Relaxed point defects in SmBi3O6 (R3)

Each is one defect in a periodic cell, named by the atoms that it adds and removes. Nearby atoms may have rearranged, and its site needn't be the most stable one. Unless it was free, the lattice is the bulk crystal's, which may come from another functional.

O in place of one Bi atom (Bi17O37Sm6, charge +1), loosely relaxed in r2SCAN:
60
Lattice="-3.1261 1.8049 -9.5739 -6.2522 -7.2194 -4.7869 -9.3783 5.4146 0" pbc="T T T"
Sm -9.219 -5.354 -13.936
Bi -12.491 -3.539 -13.559
O -8.179 -3.637 -12.788
O -11.686 -1.479 -12.652
O -14.318 -0.426 -12.702
Bi -9.255 -1.842 -11.893
Bi -12.457 -0.141 -11.123
Bi -6.156 0.098 -11.007
O -13.923 -2.195 -10.389
O -10.938 3.276 -10.432
O -7.752 -1.806 -10.26
O -16.06 -0.408 -10.301
O -10.178 -0.188 -10.26
O -13.584 2.393 -10.289
O -12.952 5.183 -10.316
O -10.205 -2.999 -10.244
Sm -9.331 1.858 -9.667
Sm -6.355 -3.602 -9.644
Bi -12.403 3.658 -8.807
Bi -9.416 -1.739 -8.683
O -5.148 1.22 -8.183
O -10.998 5.564 -8.22
O -7.937 -3.593 -7.856
O -11.678 -2.295 -7.906
O -5.679 -1.86 -7.92
O -14.793 0.591 -7.867
O -8.204 0.566 -7.892
O -10.874 1.808 -7.916
O -8.655 3.536 -7.943
O -4.548 2.28 -7.367
Bi -12.494 0.041 -7.22
Bi -6.36 -0.138 -6.955
Bi -9.311 5.355 -7.027
Bi -9.411 1.761 -6.353
Bi -6.403 -3.7 -6.322
O -10.655 -0.153 -5.851
O -13.448 -1.308 -5.671
O -9.966 -3.976 -5.622
O -7.419 -1.367 -5.586
O -12.97 1.529 -5.584
O -7.595 -5.564 -5.487
O -6.923 1.389 -5.541
O -10.297 4.097 -5.489
O -4.833 -0.34 -5.431
Sm -6.042 3.455 -4.922
Sm -9.505 -1.862 -4.84
Sm -3.128 -1.739 -4.728
Bi -12.435 0.114 -3.977
Bi -6.257 -0.019 -3.77
Bi -9.273 5.345 -3.838
O -7.841 3.472 -3.194
O -8.878 -0.461 -3.068
O -5.405 2.007 -3.116
O -2.101 -0.442 -3.032
O -11.86 2.171 -3
O -4.695 -1.546 -2.909
Bi -3.149 1.768 -2.454
Bi -9.467 1.75 -2.383
Bi -6.392 3.68 -1.612
O -4.034 0.487 -0.831

O in place of one Bi atom (Bi17O37Sm6, charge +3), loosely relaxed in r2SCAN:
60
Lattice="-3.1261 1.8049 -9.5739 -6.2522 -7.2194 -4.7869 -9.3783 5.4146 0" pbc="T T T"
O -12.704 -2.534 -13.497
O -11.804 -1.54 -12.929
O -14.358 -0.263 -12.668
O -8.514 -3.984 -12.621
Bi -9.348 -1.896 -12.027
Bi -15.555 -1.848 -11.825
Bi -9.303 -5.451 -11.089
Bi -12.593 0.089 -11.098
O -7.725 -1.891 -10.498
O -10.267 -3.157 -10.372
O -13.447 2.209 -10.367
O -13.066 5.112 -10.433
O -14.037 -2.03 -10.299
O -16.17 -0.312 -10.331
O -10.206 -0.291 -10.318
O -10.908 3.391 -10.32
Sm -12.454 -3.6 -9.651
Sm -6.251 -3.534 -9.662
Sm -9.36 1.837 -9.587
Bi -9.462 -1.797 -8.779
Bi -12.446 3.633 -8.786
Bi -15.761 -1.669 -8.646
O -8.199 -3.896 -7.864
O -5.696 -2.216 -7.903
O -14.843 0.426 -7.943
O -11.214 5.759 -7.891
O -11.538 -2.167 -7.83
O -8.687 0.547 -7.801
O -4.464 1.445 -7.837
O -8.866 3.481 -7.849
O -11.179 1.938 -7.719
Bi -12.525 0.058 -7.202
Bi -6.242 0.084 -7.206
Bi -6.359 -3.705 -6.404
Bi -12.44 -3.519 -6.324
Bi -9.467 1.903 -6.317
O -7.503 -5.832 -5.971
O -13.38 -1.394 -5.565
O -4.644 -0.219 -5.589
O -10.902 -0.043 -5.562
O -7.211 -1.231 -5.508
O -13.344 1.397 -5.547
O -6.793 1.543 -5.508
O -10.393 4.218 -5.527
O -9.808 -3.945 -5.312
Sm -12.547 3.538 -4.956
Sm -9.344 -1.612 -4.922
Bi -12.544 -0.017 -3.973
Bi -6.134 -0.028 -3.989
O -2.506 -0.038 -3.312
O -4.76 -1.898 -3.209
O -11.582 2.35 -3.204
O -8.699 -0.516 -3.096
O -4.954 2.28 -3.045
O -7.68 3.525 -3.031
Bi -9.325 1.898 -2.443
Bi -3.094 1.68 -2.163
Bi -3.221 -1.812 -1.671
O -4.246 0.3 -1.059
Sm -9.358 5.384 -0.033

O in place of one Bi atom (Bi17O37Sm6, charge -1), loosely relaxed in r2SCAN:
60
Lattice="-3.1261 1.8049 -9.5739 -6.2522 -7.2194 -4.7869 -9.3783 5.4146 0" pbc="T T T"
Sm -9.252 -5.322 -13.986
O -7.97 -3.642 -12.711
O -14.497 0.426 -12.741
O -12.097 -1.437 -12.583
O -10.668 -4.661 -12.219
Bi -15.646 -1.684 -11.928
Bi -9.252 -1.923 -11.83
Bi -6.233 0.106 -11.061
Bi -12.409 -0.012 -10.997
O -7.206 2.145 -10.457
O -10.898 3.35 -10.379
O -13.064 5.183 -10.387
O -10.252 -0.284 -10.271
O -13.499 2.363 -10.333
O -7.774 -1.857 -10.241
O -16.137 -0.361 -10.238
O -10.197 -3.077 -10.14
O -13.774 -2.015 -10.132
Sm -15.654 1.792 -9.692
Sm -9.373 1.782 -9.634
Bi -6.269 3.597 -8.774
Bi -12.448 3.696 -8.754
Bi -15.451 -1.84 -8.716
Bi -9.387 -1.844 -8.573
O -5.076 1.478 -8.222
O -11.3 5.628 -8.155
O -8.513 3.23 -7.951
O -7.882 -3.646 -7.872
O -5.497 -2.263 -7.872
O -14.736 0.383 -7.907
O -8.621 0.424 -7.873
O -11.01 1.913 -7.876
O -11.618 -2.242 -7.788
Bi -12.474 0.024 -7.298
Bi -9.296 -5.455 -7.237
Bi -6.336 -0.182 -7.097
Bi -6.245 -3.698 -6.391
Bi -9.356 1.898 -6.404
O -13.053 1.559 -5.676
O -7.695 -5.658 -5.612
O -9.977 -3.974 -5.625
O -13.431 -1.161 -5.598
O -10.832 -0.104 -5.625
O -10.295 4.126 -5.576
O -7.347 -1.44 -5.463
O -4.761 -0.377 -5.504
O -6.924 1.399 -5.496
Sm -6.071 3.481 -4.865
Sm -9.464 -1.825 -4.761
Sm -12.476 3.687 -4.837
Bi -12.411 0.146 -4.14
Bi -6.284 -0.077 -3.912
O -11.769 1.92 -3.186
O -2.269 -0.543 -3.079
O -7.782 3.482 -3.107
O -4.748 -1.9 -2.972
O -8.587 -0.458 -3.028
O -5.389 2.115 -3.021
Bi -9.379 1.793 -2.373
Bi -6.256 3.554 -1.59

O in place of one Bi atom (Bi17O37Sm6, charge -3), loosely relaxed in r2SCAN:
60
Lattice="-3.1261 1.8049 -9.5739 -6.2522 -7.2194 -4.7869 -9.3783 5.4146 0" pbc="T T T"
O -14.158 0.097 -12.554
O -11.729 -1.336 -12.456
O -8.497 -4.083 -12.413
Bi -9.506 -1.851 -11.913
Bi -12.543 0.068 -11.055
O -13.573 2.418 -10.39
O -10.332 -3.135 -10.277
O -14.006 -1.915 -10.348
O -7.808 -1.87 -10.32
O -16.277 -0.288 -10.314
O -10.065 -0.297 -10.282
O -10.927 3.384 -10.297
O -13.097 5.172 -10.268
Sm -6.319 -3.547 -9.728
Sm -9.414 1.839 -9.497
Sm -3.174 1.804 -9.367
Bi -9.397 -1.808 -8.673
Bi -15.691 -1.727 -8.67
Bi -12.579 3.625 -8.726
O -14.602 0.614 -8.065
O -7.855 -3.563 -7.96
O -11.777 -2.167 -8.001
O -5.466 -2.061 -7.92
O -8.685 0.358 -7.776
O -11.143 1.805 -7.715
O -8.665 3.164 -7.705
O -4.732 1.755 -7.584
O -11.724 5.666 -7.637
Bi -12.523 0.036 -7.146
Bi -6.252 0.112 -7.127
Bi -9.33 5.321 -7.145
Bi -6.229 -3.576 -6.503
Bi -12.517 -3.531 -6.469
O -6.864 -5.855 -6.383
Bi -9.414 1.746 -6.261
Bi -3.106 1.728 -6.165
O -10.219 -3.658 -5.84
O -7.277 -1.309 -5.469
O -10.875 -0.256 -5.464
O -4.7 -0.243 -5.52
O -13.212 1.461 -5.544
O -7.005 1.477 -5.485
O -10.302 4.123 -5.494
O -7.993 -5.855 -5.405
O -13.459 -1.4 -5.42
Sm -6.298 3.625 -4.969
Sm -12.497 3.575 -4.892
Sm -9.376 -1.913 -4.702
Bi -12.471 -0.045 -3.899
Bi -6.289 -0.041 -3.875
O -4.81 -1.915 -3.183
O -2.37 -0.397 -3.216
O -5.454 2.237 -3.216
O -7.931 3.639 -3.193
O -11.701 2.205 -3.127
O -8.566 -0.31 -2.98
Bi -9.395 1.856 -2.382
Bi -3.351 1.847 -2.26
Bi -3.264 -1.694 -1.677
O -4.492 0.297 -1.217

O in place of one Bi atom (Bi17O37Sm6, charge -5), relaxed in r2SCAN:
60
Lattice="-3.1261 1.8049 -9.5739 -6.2522 -7.2194 -4.7869 -9.3783 5.4146 0" pbc="T T T"
O -14.22 -0.131 -12.715
O -11.646 -1.345 -12.642
O -17.022 0.426 -12.313
Bi -9.452 -1.706 -11.867
Bi -16.095 -1.516 -11.818
Bi -12.685 0 -11.191
Bi -6.246 0.021 -11.051
O -13.749 2.169 -10.579
O -10.981 3.201 -10.524
O -13.162 5.063 -10.292
O -10.301 -3.06 -10.225
O -7.762 -1.928 -10.246
O -10.119 -0.244 -10.245
O -13.872 -1.945 -10.108
O -16.368 -0.491 -9.935
Sm -9.371 1.806 -9.669
Sm -6.416 -3.68 -9.569
Sm -12.406 -3.638 -9.623
Sm -3.089 1.783 -9.093
Bi -12.67 3.447 -8.754
Bi -6.337 3.586 -8.779
Bi -9.339 -1.808 -8.648
O -5.459 -2.125 -8.055
O -5.075 1.859 -8.092
O -7.991 -3.551 -7.872
O -8.367 0.421 -7.944
O -10.871 1.789 -7.907
O -8.485 3.211 -7.932
O -11.68 -2.297 -7.797
O -14.836 0.37 -7.805
O -11.943 5.274 -7.768
Bi -9.293 -5.404 -7.281
Bi -12.401 -0.009 -7.237
Bi -6.142 -0.005 -7.127
Bi -9.271 1.815 -6.423
Bi -6.159 -3.852 -6.167
O -13.057 1.68 -5.87
O -10.749 -0.228 -5.817
O -7.699 -5.568 -5.69
O -10.026 -3.878 -5.711
O -13.441 -1.373 -5.681
O -7.295 -1.282 -5.473
O -6.891 1.53 -5.547
O -4.701 -0.219 -5.356
O -10.297 3.952 -5.319
Sm -9.426 -1.814 -4.876
Sm -3.126 -1.75 -4.759
O -5.547 -4.91 -4.185
Bi -12.744 -0.02 -4
Bi -6.32 0.017 -3.905
Bi -9.251 5.266 -3.78
O -8.768 -0.345 -3.148
O -5.372 2.146 -3.085
O -7.805 3.372 -3.104
O -2.268 -0.452 -2.975
O -11.981 2.195 -3.005
O -4.871 -1.658 -2.909
Bi -9.476 1.734 -2.424
Bi -6.233 3.52 -1.589
O -4.099 0.569 -0.818

O in place of one Bi atom (Bi17O37Sm6, charge +2, atomic moments summing to 0.9 μB), loosely relaxed in r2SCAN:
60
Lattice="-3.1261 1.8049 -9.5739 -6.2522 -7.2194 -4.7869 -9.3783 5.4146 0" pbc="T T T"
O -12.795 -2.462 -13.525
O -11.84 -1.535 -12.927
O -14.203 0.029 -12.664
O -8.539 -4.025 -12.604
Bi -9.374 -1.929 -12.008
Bi -12.617 0.161 -11.105
O -7.711 -1.917 -10.531
O -10.284 -3.147 -10.373
O -16.18 -0.324 -10.354
O -13.485 2.211 -10.418
O -13.096 5.108 -10.416
O -13.998 -1.992 -10.29
O -10.11 -0.312 -10.292
O -10.911 3.405 -10.252
Sm -12.44 -3.597 -9.68
Sm -6.291 -3.571 -9.681
Sm -9.367 1.827 -9.529
Bi -9.448 -1.786 -8.763
Bi -15.699 -1.691 -8.725
Bi -12.486 3.67 -8.75
O -14.818 0.434 -7.952
O -8.187 -3.961 -7.897
O -5.754 -2.208 -7.931
O -11.546 -2.142 -7.866
O -11.43 5.678 -7.855
O -4.555 1.529 -7.829
O -8.701 3.269 -7.775
O -8.766 0.424 -7.741
O -11.186 1.988 -7.65
Bi -12.532 0.095 -7.196
Bi -6.263 0.085 -7.2
Bi -9.264 5.327 -7.151
Bi -6.372 -3.701 -6.425
Bi -12.408 -3.482 -6.356
Bi -3.072 1.696 -6.305
Bi -9.443 1.881 -6.258
O -7.552 -5.818 -5.923
O -4.623 -0.248 -5.645
O -13.357 1.432 -5.578
O -13.4 -1.402 -5.545
O -7.181 -1.25 -5.493
O -10.942 -0.062 -5.533
O -6.806 1.53 -5.499
O -10.33 4.174 -5.547
O -9.803 -3.874 -5.354
Sm -12.508 3.544 -4.985
Sm -9.334 -1.562 -4.869
Bi -6.111 -0.053 -3.981
Bi -12.542 -0.004 -3.948
O -4.76 -1.931 -3.255
O -2.54 -0.051 -3.316
O -11.562 2.348 -3.226
O -8.518 -0.485 -3.062
O -4.917 2.31 -3.055
O -7.659 3.504 -3.044
Bi -9.306 1.904 -2.409
Bi -3.095 1.665 -2.169
Bi -3.243 -1.818 -1.713
O -4.281 0.307 -1.074
Sm -9.388 5.387 -0.017

O in place of one Bi atom (Bi17O37Sm6, charge -2, atomic moments summing to 0.9 μB), loosely relaxed in r2SCAN:
60
Lattice="-3.1261 1.8049 -9.5739 -6.2522 -7.2194 -4.7869 -9.3783 5.4146 0" pbc="T T T"
Sm -9.263 -5.336 -14.013
Bi -12.561 -3.569 -13.574
O -8.285 -3.605 -12.869
O -11.798 -1.505 -12.587
O -14.17 0.02 -12.639
Bi -9.316 -1.874 -11.867
Bi -15.667 -1.758 -11.929
Bi -12.559 -0.043 -11.125
Bi -6.187 0.076 -11.114
O -13.568 2.321 -10.398
O -10.906 3.33 -10.4
O -13.069 5.136 -10.416
O -7.73 -1.896 -10.259
O -16.11 -0.35 -10.253
O -10.216 -3.075 -10.203
O -13.848 -2.062 -10.248
O -10.096 -0.276 -10.16
Sm -6.305 -3.622 -9.614
Sm -9.354 1.806 -9.611
Bi -12.425 3.68 -8.792
Bi -15.47 -1.842 -8.71
Bi -9.401 -1.788 -8.653
O -5.19 1.383 -8.313
O -11.424 5.584 -8.122
O -11.684 -2.246 -7.883
O -14.744 0.44 -7.863
O -10.94 1.892 -7.857
O -8.499 3.218 -7.883
O -7.843 -3.612 -7.791
O -5.492 -2.168 -7.813
O -8.451 0.408 -7.826
O -4.542 2.389 -7.458
Bi -9.332 -5.434 -7.235
Bi -12.439 0.015 -7.219
Bi -6.319 -0.19 -7.02
Bi -9.346 1.835 -6.357
Bi -6.248 -3.729 -6.313
O -10.737 -0.196 -5.728
O -7.706 -5.615 -5.581
O -10.039 -3.915 -5.592
O -13.441 -1.255 -5.628
O -12.99 1.574 -5.633
O -4.746 -0.295 -5.472
O -6.933 1.394 -5.525
O -10.28 4.092 -5.478
O -7.27 -1.428 -5.447
Sm -6.083 3.486 -4.92
Sm -9.434 -1.832 -4.784
Sm -3.089 -1.712 -4.807
Bi -12.468 0.126 -3.993
Bi -6.253 -0.045 -3.83
O -7.836 3.47 -3.173
O -2.262 -0.364 -3.059
O -5.415 2.137 -3.089
O -11.742 2.239 -3.068
O -4.742 -1.755 -2.999
O -8.56 -0.448 -3.047
Bi -9.425 1.774 -2.416
Bi -6.3 3.596 -1.647
O -4.134 0.497 -0.891

Bi in place of one O atom (Bi19O35Sm6, charge +1), loosely relaxed in r2SCAN:
60
Lattice="-3.1261 1.8049 -9.5739 -6.2522 -7.2194 -4.7869 -9.3783 5.4146 0" pbc="T T T"
O -11.757 -1.488 -12.667
O -8.54 -4.203 -12.465
Bi -9.579 -1.755 -11.854
Bi -12.665 0.125 -11.261
Bi -6.253 0.088 -11.106
O -10.766 3.271 -10.563
O -13.489 2.316 -10.503
O -10.394 -3.139 -10.36
O -14 -1.967 -10.357
O -7.812 -1.959 -10.338
O -16.294 -0.386 -10.301
O -7.214 2.259 -10.313
O -12.978 5.08 -10.328
O -10.09 -0.378 -10.238
Sm -15.659 1.811 -9.812
Sm -9.385 1.725 -9.61
Sm -3.182 1.805 -9.446
Bi -12.527 3.483 -8.788
Bi -9.393 -1.874 -8.689
Bi -6.299 3.572 -8.698
Bi -15.404 -1.692 -8.632
O -14.435 0.515 -8.255
O -5.336 -2.143 -8.061
O -11.774 -2.251 -7.965
O -7.715 -3.69 -7.876
O -10.947 1.631 -7.95
O -8.534 0.166 -7.767
O -4.798 1.909 -7.693
O -8.604 3.051 -7.725
O -11.888 5.499 -7.484
Bi -12.407 -0.043 -7.214
Bi -9.244 -5.42 -7.13
Bi -6.177 0.008 -7.138
Bi -9.558 5.073 -6.992
Bi -5.922 -3.668 -6.577
Bi -9.394 1.563 -6.309
Bi -3.155 1.811 -6.15
O -12.812 1.937 -5.893
O -14.04 -0.598 -5.687
O -10.08 -3.97 -5.556
O -6.811 -1.511 -5.573
O -10.646 -0.673 -5.596
O -7.062 1.402 -5.546
O -7.775 -5.582 -5.419
O -4.643 0.018 -5.436
O -10.168 3.975 -5.294
Sm -8.883 -2.031 -5.031
Sm -6.313 3.569 -4.949
Sm -3.012 -1.482 -4.817
Bi -11.799 -1.47 -3.909
Bi -13.345 0.926 -3.947
Bi -6.219 0.042 -3.841
O -8.556 -0.506 -3.288
O -5.366 2.168 -3.211
O -7.886 3.576 -3.165
O -11.719 2.342 -3.087
O -4.708 -1.619 -3
O -2.15 -0.309 -2.935
Bi -9.38 1.862 -2.476
Bi -6.209 3.447 -1.704

Bi in place of one O atom (Bi19O35Sm6, charge +3), loosely relaxed in r2SCAN:
60
Lattice="-3.1261 1.8049 -9.5739 -6.2522 -7.2194 -4.7869 -9.3783 5.4146 0" pbc="T T T"
O -8.68 -3.842 -12.914
Bi -9.54 -1.732 -12.362
O -12.01 -1.48 -12.126
Bi -9.416 -5.377 -11.251
O -7.806 -2.246 -10.775
O -10.524 -3.197 -10.552
O -9.895 -0.251 -10.598
O -16.209 -0.249 -10.312
Bi -12.525 -0.216 -10.341
O -7.29 2.327 -10.337
O -13.33 5.05 -10.275
O -13.387 2.244 -10.157
O -10.889 3.515 -10.23
O -13.962 -1.89 -10.033
Sm -15.59 1.846 -9.558
Sm -9.439 1.835 -9.557
Bi -9.357 -1.911 -9.309
Bi -6.295 3.56 -8.77
Bi -15.695 -1.695 -8.639
Bi -12.511 3.596 -8.621
O -4.689 1.725 -7.974
O -14.887 0.347 -7.86
O -8.548 3.238 -7.853
O -11.483 5.901 -7.911
O -7.925 -3.351 -7.773
O -5.371 -2.231 -7.758
O -11.072 1.857 -7.792
O -11.414 -2.255 -7.66
O -8.781 0.231 -7.733
Bi -6.158 -0.01 -7.203
Bi -9.459 5.426 -7.111
Bi -12.431 -0.07 -7.04
Sm -9.29 -1.807 -6.39
Bi -6.266 -3.673 -6.329
Bi -9.389 1.788 -6.313
O -7.777 -5.687 -5.678
O -4.505 -0.092 -5.73
O -7.18 -1.339 -5.569
O -10.8 -0.131 -5.572
O -6.883 1.499 -5.569
O -10.346 4.202 -5.615
O -9.938 -3.907 -5.528
O -13.419 -1.338 -5.489
O -13.216 1.443 -5.478
Sm -12.524 3.633 -4.934
Sm -6.293 3.528 -4.668
Bi -6.3 -0.009 -3.968
Bi -12.787 0.121 -3.844
Bi -9.852 -1.585 -3.504
O -4.844 -1.981 -3.282
O -2.506 -0.434 -3.12
O -11.728 2.148 -3.12
O -8.327 -0.192 -2.991
O -5.57 2.149 -2.947
O -7.913 3.755 -2.853
Bi -3.2 1.732 -2.392
Bi -9.349 1.887 -2.268
Bi -3.245 -1.904 -1.694
Bi -6.241 3.591 -1.412
Sm -9.4 5.345 -0.184

Bi in place of one O atom (Bi19O35Sm6, charge -1), relaxed in r2SCAN:
60
Lattice="-3.1261 1.8049 -9.5739 -6.2522 -7.2194 -4.7869 -9.3783 5.4146 0" pbc="T T T"
Bi -14.815 0.137 -13.03
O -8.854 -4.037 -12.58
O -11.77 -1.413 -12.636
Bi -9.568 -1.755 -11.93
Bi -12.535 0.123 -11.14
Bi -6.296 -0.022 -10.93
O -10.819 3.378 -10.545
O -7.824 -2.09 -10.366
O -13.408 2.274 -10.418
O -10.476 -3.001 -10.346
O -14.136 -1.995 -10.315
O -9.983 -0.306 -10.29
O -13.083 5.034 -10.323
O -16.686 -0.51 -10.071
Sm -15.655 1.677 -9.835
Sm -9.323 1.842 -9.777
Sm -3.27 1.8 -9.555
Bi -12.526 3.511 -8.781
Bi -9.365 -1.792 -8.738
Bi -6.359 3.636 -8.724
Bi -15.492 -1.822 -8.509
O -14.554 0.486 -8.212
O -5.336 -2.178 -8.124
O -10.861 1.641 -8.104
O -11.77 -2.236 -7.952
O -8.26 0.393 -8.049
O -8.546 3.253 -8.008
O -7.72 -3.594 -7.873
O -5.008 1.884 -7.869
O -12.036 5.756 -7.718
Bi -9.202 -5.438 -7.18
Bi -12.317 -0.021 -7.218
Bi -6.142 0.003 -7.182
Bi -9.759 5.034 -6.903
Bi -5.98 -3.654 -6.594
Bi -9.34 1.549 -6.503
O -10.29 -0.437 -6.175
Bi -3.255 1.799 -6.223
O -12.614 1.81 -5.83
O -10.016 -3.897 -5.713
O -13.89 -0.808 -5.652
O -7.698 -5.461 -5.555
O -6.932 1.404 -5.555
O -6.884 -1.49 -5.511
O -4.483 -0.093 -5.393
Sm -9.014 -1.932 -5.026
O -10.178 3.832 -4.963
Sm -6.351 3.606 -4.889
Sm -3.003 -1.675 -4.578
Bi -13.301 0.632 -3.956
Bi -6.176 0.027 -3.888
O -8.484 -0.441 -3.166
O -5.404 2.189 -3.151
O -7.881 3.577 -3.087
O -4.719 -1.631 -2.874
O -11.805 2.179 -2.838
O -2.124 -0.435 -2.705
Bi -9.395 1.829 -2.469
Bi -6.161 3.532 -1.64
O -4.018 0.554 -0.812

Bi in place of one O atom (Bi19O35Sm6, charge +2, atomic moments summing to 0.7 μB), loosely relaxed in r2SCAN:
60
Lattice="-3.1261 1.8049 -9.5739 -6.2522 -7.2194 -4.7869 -9.3783 5.4146 0" pbc="T T T"
Bi -12.512 -3.591 -13.545
O -17.439 0.444 -12.781
O -11.88 -1.4 -12.713
Bi -9.728 -1.55 -11.935
Bi -12.751 0.162 -11.207
Bi -6.313 0.153 -11.101
O -10.787 3.24 -10.589
O -10.412 -3.061 -10.536
O -7.801 -2.02 -10.461
O -13.585 2.262 -10.45
O -7.206 2.333 -10.369
O -13.981 -1.894 -10.264
O -10.108 -0.232 -10.301
O -12.994 5.064 -10.273
O -16.351 -0.453 -10.098
Sm -6.322 -3.638 -9.643
Sm -9.363 1.814 -9.55
Bi -9.343 -1.842 -8.779
Bi -12.545 3.463 -8.728
Bi -15.411 -1.766 -8.537
O -11.741 -2.244 -8.007
O -14.654 0.478 -7.988
O -5.322 -2.123 -7.948
O -10.914 1.777 -7.859
O -4.611 1.798 -7.891
O -7.807 -3.432 -7.758
O -8.509 0.2 -7.819
O -8.511 3.129 -7.674
Bi -12.356 -0.106 -7.305
Bi -9.236 -5.352 -7.188
Bi -6.18 0.043 -7.144
O -11.905 5.047 -6.995
Bi -9.541 5.091 -6.886
Bi -5.987 -3.55 -6.428
Bi -9.354 1.607 -6.278
Bi -3.085 1.726 -6.318
O -13.592 -1.241 -5.811
O -10.747 -0.619 -5.789
O -12.965 1.869 -5.7
O -10.037 -3.964 -5.561
O -7.008 1.464 -5.581
O -7.708 -5.483 -5.499
O -6.878 -1.396 -5.541
O -4.647 0.11 -5.372
O -10.041 3.887 -5.198
Sm -8.991 -1.926 -5.099
Sm -6.283 3.612 -5
Sm -2.958 -1.434 -4.877
Bi -12.076 -1.412 -4.118
Bi -6.198 0.137 -3.854
Bi -13.323 1.083 -3.702
O -8.86 -0.446 -3.324
O -5.289 2.192 -3.251
O -7.831 3.444 -3.195
O -11.743 2.378 -3.055
O -4.722 -1.589 -3.049
O -2.145 -0.304 -2.908
Bi -9.381 1.808 -2.443
Bi -6.225 3.451 -1.75
Sm -0.085 -0.002 -0.162

Bi in place of one O atom (Bi19O35Sm6, charge +4, atomic moments summing to 0.8 μB), loosely relaxed in r2SCAN:
60
Lattice="-3.1261 1.8049 -9.5739 -6.2522 -7.2194 -4.7869 -9.3783 5.4146 0" pbc="T T T"
O -8.768 -3.799 -12.934
Bi -9.609 -1.686 -12.365
O -12.129 -1.31 -12.129
Bi -6.384 -0.11 -11.236
O -7.84 -2.247 -10.817
O -10.589 -3.123 -10.601
O -9.96 -0.24 -10.548
O -16.227 -0.254 -10.315
Bi -12.381 -0.157 -10.303
O -7.252 2.386 -10.302
O -10.862 3.446 -10.3
O -13.337 5.005 -10.269
O -13.375 2.151 -10.243
O -13.9 -1.798 -10.006
Sm -15.585 1.83 -9.589
Sm -9.378 1.845 -9.519
Bi -9.366 -1.945 -9.314
Bi -6.263 3.611 -8.753
Bi -12.496 3.528 -8.667
Bi -15.618 -1.667 -8.63
O -4.716 1.728 -7.964
O -14.816 0.357 -7.893
O -11.554 5.879 -7.854
O -7.868 -3.366 -7.805
O -5.314 -2.24 -7.789
O -11.035 1.808 -7.806
O -8.509 3.227 -7.808
O -11.393 -2.269 -7.696
O -8.706 0.214 -7.729
Bi -6.152 -0.018 -7.21
Bi -9.512 5.405 -7.091
Bi -12.393 -0.112 -7.006
Sm -9.175 -1.836 -6.404
Bi -3.215 1.845 -6.436
Bi -6.2 -3.691 -6.344
Bi -9.35 1.765 -6.299
O -7.755 -5.682 -5.667
O -7.104 -1.386 -5.576
O -10.715 -0.224 -5.565
O -4.546 -0.045 -5.636
O -6.923 1.477 -5.567
O -10.326 4.181 -5.57
O -9.914 -3.834 -5.477
O -13.172 1.455 -5.48
O -13.421 -1.328 -5.436
Sm -12.517 3.656 -4.9
Sm -6.321 3.532 -4.697
Bi -6.345 -0.01 -3.97
Bi -12.913 0.173 -3.786
Bi -10.115 -1.543 -3.557
O -4.871 -1.972 -3.25
O -2.524 -0.425 -3.072
O -8.533 -0.232 -3.124
O -11.748 2.165 -3.095
O -5.528 2.138 -3.002
O -7.894 3.753 -2.877
Bi -3.15 1.697 -2.395
Bi -9.353 1.889 -2.308
Bi -6.201 3.553 -1.46
Sm -9.416 5.312 -0.171
